Relaxed structures from a DFT study of N on O's site in amorphous Ga-Zn oxide (Ga:Zn = 2:1)

They can include metastable forms and reference structures, such as a clean host or a free molecule. Learned potentials proposed many of the starting structures, and made any amorphous part.

A periodic cell (Ga48NO95Zn24, charge -1), relaxed in HSE06:
168
Lattice="12.9038 0 0 0 12.9038 0 0 0 12.9038" pbc="T T T"
O 6.671 6.238 0.032
O 9.033 0.223 0.137
Ga 5.605 2.637 0.133
O 9.446 5.037 0.147
O 5.83 0.654 0.306
O 11.13 2.707 0.346
Zn 2.578 4.675 0.266
Ga 12.227 10.894 0.328
Ga 4.801 9.26 0.479
O 0.895 3.718 0.629
O 4.361 11.012 0.551
O 3.785 3.04 0.753
O 1.787 0.739 1.097
O 9.098 10.373 1.103
O 11.542 12.497 1.14
O 11.929 6.11 1.286
O 6.429 8.891 1.32
O 11.685 9.452 1.34
Ga 9.709 12.039 1.481
Ga 5.263 12.248 1.543
O 8.815 7.172 1.602
Ga 1.904 7.719 1.601
O 3.68 8.337 1.642
Ga 10.129 5.914 1.728
Ga 6.993 7.098 1.67
O 8.974 2.626 1.816
O 2.075 5.907 1.847
O 5.979 3.056 1.957
Zn 12.894 0.751 2.081
Zn 0.354 4.855 2.105
Ga 7.668 9.993 2.08
O 6.836 11.675 2.353
Zn 10.708 2.984 2.457
Ga 4.223 3.271 2.535
Ga 2.569 0.556 2.759
Ga 7.556 2.945 2.899
O 1.017 8.573 2.972
Ga 12.148 9.134 3.048
O 4.102 12.468 2.973
O 12.294 2.293 3.108
O 5.945 6.876 3.127
O 10.347 4.824 3.17
Ga 4.55 8.046 3.301
O 9.411 12.268 3.278
O 3.11 2.178 3.509
O 1.032 12.811 3.497
O 4.179 4.659 3.646
O 11.016 7.835 3.753
O 8.068 9.335 3.779
Ga 7.681 12.623 3.761
O 7.644 4.484 3.87
Zn 2.49 5.557 3.934
O 7.214 1.449 3.981
O 0.632 4.737 4.034
O 5.062 9.693 3.988
O 11.988 10.653 4.128
O 3.169 7.4 4.31
Zn 5.875 5.237 4.371
Zn 3.803 11.18 4.531
Ga 0.137 3.023 4.614
Ga 9.465 8.288 4.634
Ga 9.295 5.079 4.734
Zn 12.2 6.384 4.719
O 1.925 10.588 4.801
Zn 10.305 11.258 4.809
Ga 0.452 11.725 4.847
Ga 1.804 8.695 4.858
Ga 6.646 9.871 4.901
O 8.545 6.777 5.025
O 7.146 11.612 5.225
Ga 3.045 2.413 5.416
O 1.313 1.892 5.515
O 0.674 7.395 5.461
Zn 6.326 1.833 5.668
O 10.915 5.519 5.779
O 4.386 1.334 5.915
O 9.815 9.523 5.979
O 9.189 3.716 6.133
O 5.263 6.175 6.109
O 12.053 2.868 6.158
O 6.253 3.671 6.191
O 3.007 4.086 6.192
Zn 7.062 6.91 6.247
O 9.593 12.373 6.177
O 12.533 12.603 6.277
O 6.615 8.799 6.366
O 4.381 11.42 6.442
Zn 3.683 7.169 6.461
O 2.839 8.87 6.494
Ga 10.89 4.059 6.893
Ga 7.909 12.215 6.935
Ga 0.168 1.373 7.005
Zn 4.802 4.489 7.098
Ga 4.928 0.131 7.233
Ga 7.73 3.983 7.188
N 6.744 0.742 7.267
Zn 0.668 7.411 7.434
O 12.529 9.061 7.429
Ga 10.785 9.492 7.529
Ga 3.332 10.287 7.474
Ga 10.684 12.725 7.612
O 7.656 5.754 7.699
O 2.361 6.488 7.693
Ga 2.296 4.71 7.827
Ga 6.352 9.365 8.057
O 11.461 1.37 8.188
O 7.16 10.99 8.184
O 1.398 1.226 8.371
O 2.056 11.125 8.441
O 11.193 11.137 8.449
O 0.771 4.101 8.546
O 4.605 9.391 8.647
Zn 0.322 10.446 8.562
O 9.051 0.092 8.66
O 10.837 4.232 8.735
Ga 7.676 1.312 8.827
O 7.882 3.111 8.784
O 3.82 4.118 8.766
O 4.332 0.164 8.919
O 12.467 6.684 8.981
O 10.203 8.603 9.104
O 7.291 8.243 9.209
Ga 7.192 6.353 9.337
Zn 2.451 12.803 9.302
Ga 12.385 4.95 9.54
Zn 1.338 2.557 9.69
Zn 9.201 4.088 9.868
Ga 11.11 1.803 9.951
Ga 11.776 8.05 9.966
Ga 7.185 11.529 9.994
O 5.623 5.937 10.058
Ga 8.729 8.895 10.214
O 0.256 9.247 10.178
Zn 10.493 11.491 10.357
O 7.036 0.458 10.486
O 8.513 5.763 10.466
Ga 4.527 9.661 10.484
O 8.7 10.69 10.498
Zn 4.783 0.838 10.63
O 12.518 2.776 10.633
Ga 3.969 4.002 10.594
O 11.333 0.238 10.845
O 5.755 10.903 10.863
O 9.708 2.606 10.983
O 5.118 2.676 11.224
O 2.364 3.203 11.15
O 2.913 10.014 11.19
O 2.961 0.31 11.294
O 12.517 5.225 11.431
Ga 1.294 9.328 11.647
Ga 5.245 6.505 11.721
O 11.246 7.679 11.688
O 4.903 8.321 11.798
O 3.841 5.364 11.908
O 8.637 8.166 11.877
O 11.091 10.528 11.893
Ga 8.453 6.37 12.204
Ga 7.502 0.824 12.286
Ga 12.507 3.56 12.283
Zn 2.758 11.679 12.406
Zn 10.893 0.843 12.548
Zn 2.464 1.831 12.549
O 7.469 2.658 12.483
Ga 12.483 6.722 12.55
O 1.148 7.783 12.761
Zn 10.142 9.089 12.842
O 1.073 10.747 12.84
Ga 9.24 3.174 12.851
